Relaxed crystal structures

Gd2Pt (Pnma), relaxed in r2SCAN:
{"group": "Pnma", "cell": {"a": 7.17, "b": 4.851, "c": 8.87}, "sites": [["Gd", "4c", 0.0086, 0.25, 0.1671], ["Gd", "4c", 0.1453, 0.25, 0.5855], ["Pt", "4c", 0.2443, 0.25, 0.9079]]}

PuPt5 (P6/mmm), relaxed in r2SCAN:
{"group": "P6/mmm", "cell": {"a": 5.359, "c": 4.41}, "sites": [["Pu", "1a", 0, 0, 0], ["Pt", "2c", "1/3", "2/3", 0], ["Pt", "3g", 0.5, 0, 0.5]]}
